Relaxed structures from a DFT study of Al substituting for Si at the Σ5 (310)[001] symmetric tilt grain boundary in fluorite CoSi2

They can include metastable forms and reference structures, such as a clean host or a free molecule. Learned potentials proposed many of the starting structures, and made any amorphous part.

A slab (58 Co and 116 Si atoms, net moment 1.2 μB), relaxed in r2SCAN with the first 30 atoms held:
174
Lattice="10.6311 0 0 0 8.4046 0 0 0 37.41" pbc="T T F"
Co 8.067 4.074 16.045
Si 1.344 8.139 16.164
Si 9.346 8.125 16.172
Si 1.404 2.187 16.713
Si 9.239 2.201 16.705
Co 5.44 6.574 16.734
Si 6.723 2.365 16.77
Si 3.931 2.54 16.78
Co 0.066 6.302 16.896
Co 10.599 3.744 17.556
Si 6.369 4.648 17.812
Co 4.032 4.795 17.834
Si 8.862 5.316 17.937
Co 2.718 0.79 18.036
Si 1.79 5.16 17.973
Si 3.649 7.077 18.015
Si 7.239 7.159 17.986
Co 8.003 0.861 18.071
Si 0.05 6.97 18.975
Si 9.291 2.719 19.149
Si 6.713 2.516 19.182
Si 1.285 2.681 19.154
Si 3.923 2.696 19.159
Co 5.461 6.512 19.225
Co 7.825 4.416 19.842
Si 6.624 0.042 19.986
Si 4.031 0.055 19.976
Si 9.226 0.244 19.969
Si 1.411 0.268 19.961
Co 2.617 4.339 19.97
Si 10.625 1.45 6.503
Co 5.287 1.534 6.808
Si 9.369 5.751 6.825
Si 1.224 5.722 6.862
Si 3.93 5.686 6.884
Co 2.614 4.083 7.545
Co 7.977 4.099 7.561
Si 1.393 8.195 7.586
Si 9.22 8.18 7.567
Si 3.966 8.307 7.598
Si 6.634 8.349 7.654
Co 5.323 6.604 8.297
Si 1.301 2.383 8.418
Si 3.968 2.435 8.4
Si 6.642 2.421 8.401
Si 9.284 2.429 8.397
Co -0.001 6.636 8.54
Si 3.979 4.898 9.248
Si 6.645 4.931 9.205
Si 9.268 4.924 9.246
Co 2.662 0.712 9.265
Co 7.988 0.727 9.275
Si 1.341 4.91 9.27
Co 5.308 3.253 10.104
Co 10.616 3.251 10.077
Si 4.024 7.426 10.056
Si 6.633 7.428 10.064
Si 1.349 7.46 10.143
Si 9.289 7.467 10.154
Si 1.318 1.562 10.93
Si 3.993 1.557 10.922
Si 6.642 1.575 10.929
Si 9.314 1.562 10.945
Co 2.696 5.77 10.935
Co 7.941 5.765 10.936
Si 1.345 4.071 11.759
Si 3.99 4.077 11.795
Si 6.628 4.087 11.775
Si 9.277 4.07 11.752
Co 0.015 8.284 11.82
Co 5.321 8.269 11.762
Co 2.665 2.381 12.606
Co 7.961 2.401 12.62
Si 1.354 6.592 12.634
Si 9.294 6.599 12.62
Si 3.992 6.599 12.668
Si 6.652 6.604 12.656
Si 9.287 0.722 13.434
Co 10.615 4.896 13.412
Si 1.37 0.692 13.461
Si 4.014 0.725 13.472
Si 6.625 0.729 13.463
Co 5.31 4.905 13.507
Si 1.278 3.176 14.248
Si 9.322 3.198 14.279
Si 3.928 3.255 14.292
Si 6.683 3.259 14.304
Co 8.012 7.484 14.347
Co 2.679 7.458 14.372
Si 6.72 5.722 15.085
Si 9.321 5.746 15.105
Si 1.323 5.762 15.053
Co 10.624 1.396 15.156
Co 5.31 1.634 15.222
Si 3.959 5.67 15.24
Si 6.65 8.329 15.946
Co 2.46 4.046 15.96
Si 4.025 8.332 15.982
Co 5.304 1.789 20.725
Co 10.596 1.864 20.808
Si 1.344 6.004 20.832
Si 9.249 6.012 20.794
Si 3.965 5.978 20.884
Si 6.669 6.016 21.016
Si 9.23 3.545 21.621
Co 2.644 7.73 21.641
Si 1.32 3.529 21.665
Si 3.976 3.487 21.67
Si 6.604 3.496 21.66
Co 7.992 7.737 21.68
Si 1.3 1 22.503
Si 3.982 1 22.499
Si 6.616 0.992 22.505
Si 9.293 1.021 22.511
Co 10.582 5.204 22.462
Co 5.296 5.158 22.576
Co 2.643 2.672 23.334
Co 7.944 2.685 23.319
Si 1.298 6.883 23.328
Si 3.965 6.876 23.339
Si 6.632 6.883 23.38
Si 9.28 6.88 23.373
Co 5.297 0.154 24.189
Co 10.596 0.161 24.179
Si 3.969 4.32 24.226
Si 6.634 4.339 24.242
Si 1.294 4.363 24.166
Si 9.279 4.361 24.18
Si 3.97 1.836 25.029
Si 6.632 1.832 25.027
Si 9.26 1.847 25.038
Si 1.288 1.85 24.997
Co 2.633 6.035 25.009
Co 7.951 6.04 25.056
Si 1.315 7.726 25.831
Co 5.331 3.493 25.942
Co 10.609 3.529 25.882
Si 3.955 7.723 25.855
Si 6.606 7.715 25.897
Si 9.243 7.768 25.867
Co 2.599 1.001 26.684
Si 1.294 5.236 26.706
Si 3.961 5.199 26.659
Si 9.29 5.217 26.715
Co 7.911 1.026 26.761
Si 6.672 5.176 26.753
Si 3.953 2.636 27.523
Si 9.304 2.675 27.548
Co 10.611 6.978 27.503
Si 1.295 2.679 27.56
Co 5.258 6.848 27.585
Si 6.585 2.704 27.741
Si 3.858 0.115 28.348
Co 2.678 4.381 28.326
Si 6.583 0.122 28.386
Si 1.243 0.238 28.418
Si 9.215 0.21 28.51
Co 8.085 4.37 28.462
Si 9.332 6.175 29.103
Si 6.433 5.84 29.233
Si 1.223 5.972 29.237
Si 3.826 6.119 29.202
Co 10.563 1.951 29.319
Co 5.095 1.681 29.366
Si 4.144 3.628 29.866
Si 1.595 3.353 30.031
Co 2.525 7.722 30.035
Co 6.47 3.526 30.148
Co 7.78 7.528 30.076
Si 8.671 2.875 30.168
Co 10.266 4.464 30.298
Si 6.907 1.168 30.631
Si 3.157 1.385 30.585
Si 8.023 5.216 30.92

A slab (1 Al, 58 Co and 115 Si atoms, net moment 0.9 μB), relaxed in r2SCAN with the first 30 atoms held:
174
Lattice="10.6311 0 0 0 8.4046 0 0 0 37.41" pbc="T T F"
Co 8.067 4.074 16.045
Si 1.344 8.139 16.164
Si 9.346 8.125 16.172
Si 1.404 2.187 16.713
Si 9.239 2.201 16.705
Co 5.44 6.574 16.734
Si 6.723 2.365 16.77
Si 3.931 2.54 16.78
Co 0.066 6.302 16.896
Co 10.599 3.744 17.556
Si 6.369 4.648 17.812
Co 4.032 4.795 17.834
Si 8.862 5.316 17.937
Co 2.718 0.79 18.036
Si 1.79 5.16 17.973
Si 3.649 7.077 18.015
Si 7.239 7.159 17.986
Co 8.003 0.861 18.071
Si 0.05 6.97 18.975
Si 9.291 2.719 19.149
Si 6.713 2.516 19.182
Si 1.285 2.681 19.154
Si 3.923 2.696 19.159
Co 5.461 6.512 19.225
Co 7.825 4.416 19.842
Si 6.624 0.042 19.986
Si 4.031 0.055 19.976
Si 9.226 0.244 19.969
Si 1.411 0.268 19.961
Co 2.617 4.339 19.97
Al 2.613 1.712 6.402
Co 5.078 1.597 6.832
Si 9.437 5.812 6.801
Si 3.927 5.631 6.876
Si 1.253 5.744 6.888
Co 2.638 3.979 7.486
Si 1.282 8.189 7.49
Co 7.986 4.199 7.582
Si 9.39 8.126 7.622
Si 3.973 8.259 7.601
Si 6.481 0.028 7.659
Si 6.597 2.497 8.328
Co 5.304 6.605 8.289
Si 9.194 2.53 8.431
Si 1.296 2.443 8.48
Si 4.017 2.463 8.555
Co 0.076 6.584 8.682
Co 7.99 0.747 9.123
Co 2.629 0.734 9.197
Si 6.624 4.952 9.238
Si 1.405 4.877 9.276
Si 3.996 4.904 9.255
Si 9.255 4.971 9.27
Si 6.636 7.457 10.046
Co 10.599 3.248 10.057
Si 4.01 7.443 10.073
Si 9.243 7.488 10.13
Co 5.328 3.269 10.157
Si 1.427 7.481 10.181
Si 3.982 1.548 10.932
Si 1.321 1.563 10.938
Si 6.663 1.57 10.892
Si 9.286 1.558 10.914
Co 2.717 5.757 10.948
Co 7.923 5.798 10.947
Si 9.266 4.085 11.748
Si 1.342 4.071 11.761
Si 4.002 4.075 11.836
Si 6.639 4.108 11.811
Co 0.006 8.284 11.781
Co 5.328 8.282 11.751
Co 2.655 2.374 12.607
Co 7.971 2.397 12.604
Si 1.355 6.593 12.633
Si 9.291 6.609 12.623
Si 4.002 6.611 12.675
Si 6.646 6.617 12.674
Si 9.293 0.72 13.425
Co 10.61 4.895 13.402
Si 1.357 0.685 13.455
Si 4.015 0.726 13.475
Si 6.629 0.736 13.459
Co 5.31 4.919 13.539
Si 1.274 3.176 14.25
Si 9.321 3.197 14.276
Si 3.923 3.254 14.296
Si 6.688 3.255 14.303
Co 2.672 7.459 14.367
Co 8.018 7.49 14.351
Co 10.621 1.396 15.15
Si 6.739 5.729 15.096
Si 9.325 5.744 15.105
Si 1.316 5.758 15.051
Co 5.311 1.636 15.221
Si 3.941 5.674 15.256
Si 6.649 8.332 15.946
Co 2.453 4.047 15.964
Si 4.023 8.333 15.98
Co 5.304 1.787 20.726
Co 10.595 1.866 20.807
Si 1.343 6.005 20.832
Si 9.252 6.011 20.798
Si 3.96 5.982 20.882
Si 6.673 6.018 21.014
Si 9.229 3.546 21.624
Co 2.646 7.728 21.644
Si 1.321 3.53 21.664
Si 3.979 3.489 21.664
Si 6.601 3.497 21.659
Co 7.99 7.737 21.682
Si 1.31 1.005 22.491
Si 3.985 0.997 22.504
Si 6.614 0.993 22.511
Si 9.291 1.024 22.507
Co 10.588 5.203 22.468
Co 5.29 5.163 22.565
Co 2.651 2.677 23.328
Co 7.938 2.69 23.323
Si 1.319 6.87 23.339
Si 3.961 6.874 23.354
Si 6.623 6.886 23.379
Si 9.28 6.878 23.367
Co 5.294 0.155 24.202
Co 10.617 0.16 24.159
Si 3.959 4.335 24.221
Si 6.621 4.341 24.232
Si 1.303 4.363 24.171
Si 9.282 4.357 24.18
Si 1.31 1.843 24.99
Si 9.273 1.843 25.01
Si 3.982 1.857 25.027
Si 6.615 1.854 25.036
Co 7.934 6.031 25.048
Co 2.648 6.024 25.055
Si 1.357 7.763 25.808
Si 9.239 7.757 25.817
Co 5.295 3.548 25.937
Co 10.622 3.508 25.879
Si 3.974 7.72 25.892
Si 6.587 7.698 25.916
Co 2.644 1.032 26.689
Co 7.926 0.999 26.708
Si 1.308 5.205 26.722
Si 9.295 5.204 26.677
Si 3.903 5.183 26.777
Si 6.67 5.194 26.771
Co 10.626 6.972 27.404
Si 9.303 2.638 27.535
Si 1.286 2.66 27.563
Si 3.955 2.694 27.564
Si 6.65 2.716 27.612
Co 5.243 6.834 27.667
Si 1.266 0.211 28.345
Si 6.637 0.119 28.397
Si 3.932 0.202 28.386
Si 9.239 0.172 28.42
Co 8.12 4.362 28.449
Co 2.524 4.35 28.565
Si 9.394 6.151 29.03
Si 1.229 6.142 29.167
Co 5.305 1.801 29.271
Co 10.579 1.845 29.3
Si 6.543 5.894 29.252
Si 3.79 6.162 29.255
Si 4.199 3.628 29.944
Co 10.581 4.327 30.05
Co 2.516 7.827 30.049
Si 8.759 2.902 30.141
Co 7.923 7.539 30.076
Si 1.772 2.871 30.152
Co 6.561 3.64 30.224
Si 6.991 1.158 30.644
Si 3.637 1.241 30.692
Si 8.255 5.232 30.916

A slab (1 Al, 58 Co and 115 Si atoms, net moment 1.8 μB), relaxed in r2SCAN with the first 30 atoms held:
174
Lattice="10.6311 0 0 0 8.4046 0 0 0 37.41" pbc="T T F"
Co 8.067 4.074 16.045
Si 1.344 8.139 16.164
Si 9.346 8.125 16.172
Si 1.404 2.187 16.713
Si 9.239 2.201 16.705
Co 5.44 6.574 16.734
Si 6.723 2.365 16.77
Si 3.931 2.54 16.78
Co 0.066 6.302 16.896
Co 10.599 3.744 17.556
Si 6.369 4.648 17.812
Co 4.032 4.795 17.834
Si 8.862 5.316 17.937
Co 2.718 0.79 18.036
Si 1.79 5.16 17.973
Si 3.649 7.077 18.015
Si 7.239 7.159 17.986
Co 8.003 0.861 18.071
Si 0.05 6.97 18.975
Si 9.291 2.719 19.149
Si 6.713 2.516 19.182
Si 1.285 2.681 19.154
Si 3.923 2.696 19.159
Co 5.461 6.512 19.225
Co 7.825 4.416 19.842
Si 6.624 0.042 19.986
Si 4.031 0.055 19.976
Si 9.226 0.244 19.969
Si 1.411 0.268 19.961
Co 2.617 4.339 19.97
Si 10.623 1.451 6.503
Co 5.286 1.533 6.809
Si 9.371 5.75 6.824
Si 1.226 5.724 6.863
Si 3.935 5.681 6.882
Co 2.613 4.084 7.545
Co 7.977 4.1 7.561
Si 1.392 8.197 7.587
Si 9.22 8.179 7.566
Si 3.965 8.306 7.597
Si 6.633 8.349 7.654
Co 5.323 6.604 8.299
Si 1.3 2.383 8.418
Si 3.968 2.435 8.4
Si 6.642 2.422 8.401
Si 9.283 2.43 8.397
Co -0.001 6.637 8.541
Si 3.979 4.898 9.248
Si 6.645 4.932 9.205
Si 9.268 4.924 9.246
Co 2.662 0.712 9.265
Co 7.988 0.727 9.274
Si 1.341 4.91 9.271
Co 5.308 3.253 10.104
Co 10.616 3.251 10.077
Si 4.024 7.426 10.056
Si 6.633 7.428 10.064
Si 1.349 7.46 10.143
Si 9.289 7.468 10.154
Si 1.318 1.562 10.93
Si 3.994 1.557 10.922
Si 6.641 1.575 10.928
Si 9.313 1.562 10.945
Co 2.695 5.77 10.935
Co 7.941 5.765 10.936
Si 1.345 4.071 11.759
Si 3.99 4.078 11.795
Si 6.628 4.087 11.775
Si 9.277 4.071 11.752
Co 0.015 8.284 11.82
Co 5.321 8.269 11.762
Co 2.665 2.381 12.606
Co 7.961 2.402 12.62
Si 1.354 6.593 12.634
Si 9.294 6.6 12.62
Si 3.992 6.599 12.668
Si 6.652 6.604 12.656
Si 9.287 0.722 13.433
Co 10.615 4.896 13.412
Si 1.37 0.693 13.461
Si 4.013 0.725 13.472
Si 6.625 0.729 13.463
Co 5.31 4.906 13.506
Si 1.278 3.176 14.248
Si 9.322 3.198 14.279
Si 3.928 3.255 14.291
Si 6.682 3.259 14.304
Co 8.011 7.484 14.347
Co 2.678 7.458 14.372
Si 6.72 5.722 15.085
Si 9.321 5.747 15.105
Si 1.323 5.762 15.054
Co 10.624 1.396 15.156
Co 5.31 1.634 15.222
Si 3.959 5.671 15.24
Si 6.65 8.33 15.946
Co 2.46 4.046 15.96
Si 4.025 8.332 15.982
Co 5.304 1.787 20.724
Co 10.595 1.865 20.807
Si 1.344 6.005 20.831
Si 9.252 6.011 20.797
Si 3.96 5.982 20.881
Si 6.672 6.018 21.014
Si 9.23 3.546 21.623
Co 2.645 7.728 21.644
Si 1.321 3.53 21.664
Si 3.978 3.488 21.665
Si 6.601 3.497 21.658
Co 7.991 7.737 21.681
Si 1.307 1.004 22.494
Si 3.984 0.997 22.501
Si 6.614 0.993 22.506
Si 9.294 1.022 22.51
Co 10.589 5.205 22.466
Co 5.291 5.162 22.567
Co 2.651 2.675 23.328
Co 7.938 2.688 23.32
Si 1.317 6.873 23.345
Si 3.959 6.871 23.354
Si 6.628 6.883 23.38
Si 9.283 6.879 23.368
Co 5.295 0.154 24.194
Co 10.615 0.158 24.165
Si 3.96 4.332 24.222
Si 6.623 4.34 24.232
Si 1.301 4.36 24.167
Si 9.281 4.357 24.173
Si 1.309 1.84 24.996
Si 9.27 1.841 25.01
Si 3.983 1.853 25.021
Si 6.613 1.852 25.03
Co 7.944 6.029 25.047
Co 2.642 6.019 25.051
Si 1.351 7.758 25.835
Si 9.247 7.758 25.834
Co 5.296 3.539 25.939
Co 10.613 3.515 25.87
Si 3.97 7.713 25.88
Si 6.595 7.697 25.902
Co 2.66 1.03 26.675
Co 7.916 1.001 26.706
Si 1.31 5.203 26.733
Si 9.291 5.206 26.692
Si 3.896 5.169 26.764
Si 6.679 5.183 26.76
Co 10.617 6.948 27.43
Si 1.269 2.656 27.55
Si 9.269 2.661 27.508
Si 3.956 2.674 27.561
Si 6.635 2.71 27.63
Co 5.258 6.822 27.625
Si 6.635 0.109 28.389
Si 3.938 0.166 28.386
Si 9.234 0.186 28.442
Al 1.3 0.239 28.519
Co 8.101 4.374 28.466
Co 2.529 4.328 28.553
Si 9.389 6.16 29.058
Si 6.531 5.906 29.24
Si 1.24 6.124 29.194
Si 3.883 6.059 29.231
Co 5.288 1.768 29.282
Co 10.434 1.952 29.308
Si 4.15 3.563 29.945
Si 1.705 2.838 30.097
Co 10.538 4.367 30.108
Co 7.896 7.538 30.087
Si 8.684 2.952 30.222
Co 6.506 3.652 30.229
Co 2.676 7.627 30.198
Si 6.976 1.157 30.647
Si 3.552 1.206 30.695
Si 8.203 5.266 30.933

A slab (1 Al, 58 Co and 115 Si atoms, net moment 1.1 μB), relaxed in r2SCAN with the first 30 atoms held:
174
Lattice="10.6311 0 0 0 8.4046 0 0 0 37.41" pbc="T T F"
Co 8.067 4.074 16.045
Si 1.344 8.139 16.164
Si 9.346 8.125 16.172
Si 1.404 2.187 16.713
Si 9.239 2.201 16.705
Co 5.44 6.574 16.734
Si 6.723 2.365 16.77
Si 3.931 2.54 16.78
Co 0.066 6.302 16.896
Co 10.599 3.744 17.556
Si 6.369 4.648 17.812
Co 4.032 4.795 17.834
Si 8.862 5.316 17.937
Co 2.718 0.79 18.036
Si 1.79 5.16 17.973
Si 3.649 7.077 18.015
Si 7.239 7.159 17.986
Co 8.003 0.861 18.071
Si 0.05 6.97 18.975
Si 9.291 2.719 19.149
Si 6.713 2.516 19.182
Si 1.285 2.681 19.154
Si 3.923 2.696 19.159
Co 5.461 6.512 19.225
Co 7.825 4.416 19.842
Si 6.624 0.042 19.986
Si 4.031 0.055 19.976
Si 9.226 0.244 19.969
Si 1.411 0.268 19.961
Co 2.617 4.339 19.97
Si 10.623 1.451 6.503
Co 5.287 1.533 6.809
Si 9.371 5.75 6.824
Si 1.227 5.724 6.862
Si 3.936 5.681 6.882
Co 2.613 4.084 7.545
Co 7.977 4.1 7.561
Si 1.393 8.197 7.587
Si 9.22 8.179 7.566
Si 3.965 8.306 7.597
Si 6.633 8.349 7.654
Co 5.323 6.604 8.299
Si 1.301 2.383 8.418
Si 3.968 2.436 8.399
Si 6.642 2.422 8.401
Si 9.284 2.43 8.398
Co -0.001 6.637 8.54
Si 3.979 4.899 9.248
Si 6.645 4.932 9.205
Si 9.268 4.925 9.246
Co 2.662 0.712 9.265
Co 7.988 0.728 9.275
Si 1.341 4.91 9.271
Co 5.308 3.254 10.104
Co 10.616 3.251 10.077
Si 4.024 7.426 10.056
Si 6.633 7.428 10.065
Si 1.349 7.46 10.143
Si 9.289 7.468 10.154
Si 1.318 1.562 10.93
Si 3.993 1.557 10.922
Si 6.642 1.575 10.928
Si 9.314 1.562 10.945
Co 2.695 5.77 10.935
Co 7.941 5.766 10.936
Si 1.345 4.071 11.759
Si 3.99 4.078 11.795
Si 6.628 4.087 11.775
Si 9.278 4.071 11.752
Co 0.015 8.284 11.821
Co 5.321 8.27 11.762
Co 2.665 2.381 12.606
Co 7.961 2.402 12.62
Si 1.354 6.593 12.634
Si 9.294 6.6 12.62
Si 3.992 6.599 12.668
Si 6.652 6.605 12.656
Si 9.287 0.722 13.433
Co 10.615 4.897 13.413
Si 1.37 0.693 13.461
Si 4.014 0.726 13.472
Si 6.625 0.729 13.463
Co 5.31 4.906 13.507
Si 1.278 3.176 14.248
Si 9.323 3.198 14.279
Si 3.928 3.255 14.291
Si 6.683 3.259 14.304
Co 8.012 7.485 14.347
Co 2.679 7.458 14.373
Si 6.72 5.722 15.085
Si 9.32 5.747 15.105
Si 1.323 5.763 15.054
Co 10.624 1.396 15.155
Co 5.31 1.635 15.223
Si 3.959 5.67 15.24
Si 6.65 8.329 15.946
Co 2.46 4.047 15.96
Si 4.025 8.332 15.982
Co 5.304 1.788 20.729
Co 10.595 1.866 20.811
Si 1.338 5.999 20.838
Si 9.256 6.008 20.804
Si 3.96 5.981 20.878
Si 6.674 6.018 21.01
Si 9.232 3.546 21.619
Co 2.64 7.73 21.638
Si 1.321 3.529 21.663
Si 3.97 3.484 21.672
Si 6.607 3.494 21.66
Co 7.995 7.736 21.679
Si 1.3 0.995 22.499
Si 3.974 1.003 22.499
Si 6.625 0.997 22.506
Si 9.305 1.009 22.519
Co 10.589 5.196 22.491
Co 5.293 5.155 22.559
Co 2.63 2.672 23.34
Co 7.958 2.69 23.323
Si 1.316 6.877 23.336
Si 3.975 6.881 23.326
Si 6.62 6.89 23.364
Si 9.283 6.883 23.366
Co 5.293 0.159 24.182
Co 10.622 0.154 24.202
Si 3.963 4.328 24.214
Si 6.622 4.338 24.223
Si 1.299 4.359 24.189
Si 9.284 4.357 24.197
Si 1.305 1.849 25.016
Si 3.98 1.846 25.029
Si 6.61 1.85 25.019
Si 9.28 1.85 25.011
Co 2.675 6.043 25.01
Co 7.918 6.04 25.029
Si 1.335 7.713 25.847
Si 9.266 7.712 25.843
Co 5.298 3.534 25.923
Si 3.996 7.71 25.887
Si 6.584 7.706 25.901
Co 10.614 3.537 25.978
Si 1.372 5.232 26.636
Co 2.656 0.994 26.691
Co 7.92 0.986 26.678
Si 9.222 5.229 26.653
Si 3.961 5.216 26.755
Si 6.625 5.215 26.771
Si 9.235 2.598 27.524
Co 10.625 6.816 27.534
Si 1.331 2.586 27.551
Si 3.962 2.691 27.558
Si 6.623 2.702 27.609
Co 5.285 6.877 27.679
Si 9.273 0.149 28.263
Si 1.318 0.154 28.296
Si 3.935 0.18 28.427
Si 6.636 0.175 28.436
Co 2.544 4.358 28.409
Co 8.062 4.383 28.399
Co 10.624 4.366 28.584
Si 9.258 6.125 29.237
Co 5.244 1.85 29.314
Co 10.57 1.806 29.295
Si 1.315 6.091 29.276
Si 3.842 6.122 29.256
Si 6.74 6.067 29.292
Si 8.868 3.083 30.036
Si 4.032 3.607 30.018
Si 1.578 3.136 30.058
Co 2.44 7.798 30.079
Co 8.154 7.867 30.059
Co 6.604 3.609 30.226
Al 10.608 8.035 30.597
Si 3.725 1.062 30.745
Si 6.94 1.263 30.684

A slab (58 Co and 116 Si atoms, net moment 0.2 μB), relaxed in r2SCAN with the first 30 atoms held:
174
Lattice="10.6311 0 0 0 8.4046 0 0 0 37.41" pbc="T T F"
Co 8.067 4.074 16.045
Si 1.344 8.139 16.164
Si 9.346 8.125 16.172
Si 1.404 2.187 16.713
Si 9.239 2.201 16.705
Co 5.44 6.574 16.734
Si 6.723 2.365 16.77
Si 3.931 2.54 16.78
Co 0.066 6.302 16.896
Co 10.599 3.744 17.556
Si 6.369 4.648 17.812
Co 4.032 4.795 17.834
Si 8.862 5.316 17.937
Co 2.718 0.79 18.036
Si 1.79 5.16 17.973
Si 3.649 7.077 18.015
Si 7.239 7.159 17.986
Co 8.003 0.861 18.071
Si 0.05 6.97 18.975
Si 9.291 2.719 19.149
Si 6.713 2.516 19.182
Si 1.285 2.681 19.154
Si 3.923 2.696 19.159
Co 5.461 6.512 19.225
Co 7.825 4.416 19.842
Si 6.624 0.042 19.986
Si 4.031 0.055 19.976
Si 9.226 0.244 19.969
Si 1.411 0.268 19.961
Co 2.617 4.339 19.97
Si 10.624 1.451 6.503
Co 5.287 1.533 6.808
Si 9.371 5.751 6.824
Si 1.227 5.725 6.862
Si 3.935 5.682 6.882
Co 2.613 4.084 7.545
Co 7.977 4.1 7.561
Si 1.392 8.197 7.587
Si 9.22 8.18 7.566
Si 3.965 8.306 7.597
Si 6.633 8.35 7.654
Co 5.323 6.604 8.298
Si 1.301 2.383 8.418
Si 3.968 2.436 8.399
Si 6.642 2.422 8.401
Si 9.284 2.43 8.397
Co -0.001 6.637 8.541
Si 3.979 4.899 9.248
Si 6.645 4.932 9.204
Si 9.268 4.924 9.246
Co 2.662 0.712 9.265
Co 7.988 0.728 9.275
Si 1.341 4.91 9.27
Co 5.308 3.254 10.104
Co 10.616 3.251 10.077
Si 4.024 7.426 10.056
Si 6.633 7.428 10.064
Si 1.349 7.46 10.143
Si 9.289 7.468 10.154
Si 1.318 1.562 10.93
Si 3.994 1.557 10.922
Si 6.642 1.575 10.928
Si 9.314 1.562 10.945
Co 2.695 5.77 10.935
Co 7.941 5.766 10.936
Si 1.345 4.071 11.759
Si 3.99 4.078 11.795
Si 6.628 4.087 11.775
Si 9.278 4.071 11.752
Co 0.015 8.284 11.821
Co 5.321 8.27 11.762
Co 2.665 2.381 12.606
Co 7.961 2.402 12.62
Si 1.354 6.593 12.634
Si 9.294 6.6 12.62
Si 3.992 6.599 12.668
Si 6.652 6.605 12.656
Si 9.287 0.722 13.433
Co 10.615 4.897 13.413
Si 1.371 0.693 13.461
Si 4.014 0.726 13.472
Si 6.625 0.729 13.463
Co 5.31 4.906 13.506
Si 1.278 3.176 14.248
Si 9.323 3.198 14.279
Si 3.928 3.255 14.291
Si 6.683 3.259 14.304
Co 8.012 7.484 14.347
Co 2.679 7.458 14.372
Si 6.72 5.722 15.085
Si 9.32 5.747 15.105
Si 1.323 5.763 15.054
Co 10.624 1.397 15.155
Co 5.31 1.635 15.222
Si 3.96 5.67 15.24
Si 6.65 8.329 15.945
Co 2.46 4.047 15.96
Si 4.025 8.332 15.982
Co 5.304 1.787 20.729
Co 10.595 1.867 20.81
Si 1.337 5.997 20.84
Si 9.258 6.006 20.806
Si 3.961 5.98 20.878
Si 6.673 6.017 21.01
Si 9.232 3.547 21.621
Co 2.643 7.727 21.638
Si 1.319 3.53 21.665
Si 3.972 3.484 21.669
Si 6.608 3.493 21.659
Co 7.993 7.735 21.677
Si 1.305 0.997 22.491
Si 3.978 1 22.502
Si 6.622 0.995 22.51
Si 9.298 1.012 22.511
Co 10.588 5.196 22.5
Co 5.292 5.153 22.558
Co 2.635 2.673 23.337
Co 7.954 2.69 23.323
Si 1.327 6.87 23.336
Si 3.978 6.883 23.327
Si 6.613 6.893 23.361
Si 9.271 6.877 23.365
Co 5.294 0.16 24.195
Co 10.619 0.157 24.184
Si 3.971 4.322 24.217
Si 6.616 4.333 24.227
Si 1.308 4.36 24.194
Si 9.277 4.358 24.204
Si 1.308 1.849 25.005
Si 9.277 1.85 25.011
Si 3.988 1.858 25.029
Si 6.608 1.859 25.029
Co 2.703 6.037 25.026
Co 7.886 6.04 25.037
Si 1.37 7.723 25.789
Si 9.228 7.724 25.793
Co 5.298 3.548 25.941
Si 4.007 7.717 25.915
Si 6.57 7.71 25.934
Co 10.621 3.522 25.98
Si 1.388 5.206 26.645
Si 9.21 5.206 26.641
Co 2.663 1.016 26.686
Co 7.914 0.998 26.688
Si 3.97 5.229 26.798
Si 6.614 5.233 26.813
Co 10.621 6.818 27.398
Si 9.249 2.605 27.543
Si 1.342 2.614 27.561
Si 3.97 2.708 27.578
Si 6.623 2.711 27.636
Co 5.273 6.902 27.769
Si 1.262 0.14 28.181
Si 9.313 0.133 28.189
Co 8.073 4.389 28.413
Si 3.905 0.225 28.456
Si 6.669 0.184 28.476
Co 2.557 4.388 28.489
Co 0 4.277 28.777
Si 1.25 6.137 29.215
Si 9.303 6.146 29.176
Si 3.74 6.224 29.294
Co 10.594 1.662 29.387
Co 5.25 1.845 29.359
Si 6.79 6.074 29.351
Si 4.13 3.673 29.998
Si 1.643 3.015 30.073
Si 8.921 3.083 30.052
Co 2.189 7.952 30.08
Co 8.358 7.959 30.078
Co 6.645 3.623 30.271
Si 3.563 1.205 30.737
Si 7.013 1.29 30.683
Si 10.572 8.072 30.657
